Relaxed surfaces of Ba2Ge (P-62m)

Miller indices refer to the conventional cell with roughly a = 8.9 Å, c = 5.1 Å. A slab's termination, or an adsorbate's site, needn't be the most stable one. Unless it was free, the lattice is the bulk crystal's, which may come from another functional.

A (0001) slab (18 Ba and 9 Ge atoms), relaxed in r2SCAN with the first 9 atoms held:
27
Lattice="8.7739 0 0 -4.3869 7.5984 0 0 0 28.8508" pbc="T T F"
Ba 2.303 0 13.12
Ba -1.152 1.994 13.12
Ge 4.387 2.533 13.12
Ge 0 5.066 13.12
Ba 3.235 5.604 13.12
Ge 0 0 15.731
Ba 5.186 0 15.731
Ba 1.794 3.107 15.731
Ba -2.593 4.491 15.731
Ba 2.651 0 7.552
Ba -1.325 2.296 7.552
Ba 3.062 5.303 7.552
Ge 4.387 2.533 8.466
Ge 0 5.066 8.466
Ge 0 0 10.328
Ba 5.296 0 10.531
Ba 1.739 3.012 10.531
Ba -2.648 4.586 10.531
Ba 2.328 0 18.327
Ba -1.164 2.017 18.327
Ba 3.223 5.582 18.327
Ge 4.387 2.533 18.81
Ge 0 5.066 18.81
Ge 0 0 20.752
Ba 5.406 0 20.965
Ba 1.684 2.917 20.965
Ba -2.703 4.682 20.965

A (10-11) slab (18 Ba and 9 Ge atoms), relaxed in r2SCAN with the first 11 atoms held:
27
Lattice="8.7739 0 0 4.3869 9.2189 0 0 0 28.3163" pbc="T T F"
Ba 6.181 8.136 11.811
Ba 2.303 2.956 12.203
Ba 10.568 6.995 12.595
Ba 7.622 1.312 13.332
Ge 4.387 0.869 13.637
Ba 5.186 4.434 14.354
Ge 8.774 4.434 14.354
Ge 4.387 8 15.071
Ba 7.622 7.556 15.376
Ba 1.794 1.873 16.114
Ba 11.077 5.912 16.505
Ba 6.867 8.848 7.73
Ba 10.658 4.134 8.574
Ba 12.031 7.731 8.826
Ge 8.947 7.313 9.572
Ge 9.008 1.368 9.937
Ba 5.218 1.36 10.229
Ba 7.392 4.607 10.534
Ge 4.237 5.166 10.825
Ba 5.91 0.766 16.742
Ba 7.44 4.384 18.226
Ge 4.107 3.635 18.255
Ge 8.716 7.588 18.595
Ba 5.372 8.282 18.682
Ge 1.563 2.629 19.21
Ba 4.166 1.168 20.423
Ba 10.865 5.523 20.397

A (11-21) slab (24 Ba and 12 Ge atoms), relaxed in r2SCAN with the first 18 atoms held:
36
Lattice="10.2094 0 0 -1.1008 10.1499 0 0 0 27.5548" pbc="T T F"
Ba 1.68 1.872 11.342
Ge 4.004 4.462 11.259
Ba 8.215 9.154 11.87
Ba 7.318 5.168 12.056
Ba 4.349 7.832 12.056
Ba 5.546 1.527 12.632
Ba 0.921 5.678 12.632
Ge 9.109 2.566 12.938
Ge 1.568 9.332 12.938
Ge 6.673 7.436 14.617
Ba 4.349 4.846 14.701
Ba 1.776 1.978 15.229
Ba 8.119 0.657 15.415
Ba -0.222 8.143 15.415
Ba 8.215 4.502 15.99
Ba 3.59 8.652 15.99
Ge 5.339 2.157 16.296
Ge 1.568 5.54 16.296
Ba 8.14 9.071 7.587
Ge 1.108 1.235 8.311
Ba 4.42 1.835 8.274
Ba 1.348 4.592 8.274
Ba 5.678 6.327 8.769
Ba 8.393 2.473 9.533
Ge 9.062 6.366 9.507
Ba 1.553 8.611 9.533
Ge 5.352 9.695 9.507
Ge 0.313 0.349 17.913
Ba 7.102 7.914 18.502
Ba 4.577 5.1 18.641
Ba 3.537 0.977 18.948
Ba 0.59 3.622 18.948
Ba 7.387 1.57 19.181
Ge 7.934 4.843 19.214
Ba 0.765 7.513 19.181
Ge 3.96 8.41 19.214
